Tetragonal SrCdIn2Sn from first principles

This crystal was built from SrAgIn2Sn (I4mm; itself a constructed crystal) by replacing Ag by Cd.

Method
We optimised the atoms and lattice with plane-wave r2SCAN in our DFT code, keeping the symmetry. For comparison we relaxed it with PBEsol (our DFT code).

Computing times, on virtual CPUs of a shared AMD EPYC server
Method | k-points | One run
r2SCAN (our DFT code) | 8×8×8 | 66 s on 1 CPU
PBEsol (our DFT code) | 8×8×8 | 49 s on 1 CPU
r2SCAN+rVV10 (VASP) | 8×8×8 | not given
HSE06 (our DFT code) | 7×7×7 | 81 s on 6 CPUs
One run is the wall time to compute the 5-atom cell from scratch, at fixed geometry with those k-points, plus any analysis of its bands, orbitals and charges, which differs between methods.

The plasma energy is the unscreened one, from the bands' slopes on the Fermi surface, which was sampled on a fine grid of its own, and not on the k-mesh. It is not the plasmon's energy, which is shifted by transitions between bands. Among metals that have been measured, Drude fits to optical data mostly come within 10% of such values for simple and noble metals. They are up to about 40% lower for transition metals and their compounds, and lower still for strongly correlated ones. The mean over directions is a root mean square, and can be far from the value in any one direction: here the values in the basal plane and along c differ by a factor of up to 1.6. The product ρλ of resistivity and mean free path follows from the Fermi surface alone, which was sampled on a fine grid of its own, and not on the k-mesh. It assumes one mean free path λ for all electrons, and gives neither ρ nor λ by itself. The smaller it is, the less resistivity a thin film's or wire's surfaces add. As a guide to real films it is rough: among metals that have been measured, fits to resistivity against thickness match it for some, and are larger for most, at times tenfold. The mean over directions is a harmonic one, and can be far from the value in any one direction: here the values in the basal plane and along c differ by a factor of up to 2.1.

Structure
data_SrCdIn2Sn
_symmetry_space_group_name_H-M 'I4mm'
_symmetry_Int_Tables_number 107
_cell_length_a 4.891
_cell_length_b 4.891
_cell_length_c 12.078
_cell_angle_alpha 90
_cell_angle_beta 90
_cell_angle_gamma 90
loop_
_atom_site_label
_atom_site_fract_x
_atom_site_fract_y
_atom_site_fract_z
Sr1 0 0 0.9926
Cd1 0 0 0.6159
In1 0 0.5 0.2423
Sn1 0 0 0.3868

Properties
Formation energy (eV/atom): r2SCAN gives −0.377, PBEsol gives −0.326
Volume per atom (Å³): r2SCAN gives 28.90, PBEsol gives 28.11
Drude plasma energy (mean over directions), in eV: r2SCAN gives 3.49, PBEsol gives 3.53
Resistivity times mean free path, ρλ (mean over directions), in 10⁻¹⁶ Ω m²: r2SCAN gives 32.6, PBEsol gives 30.6

It has no band gap in r2SCAN. It has none in HSE06 either. r2SCAN-L in the program VASP has no result, as it failed a test of convergence.

Stability
At 0 K, PBEsol in the program VASP finds no imaginary vibration at the zone centre.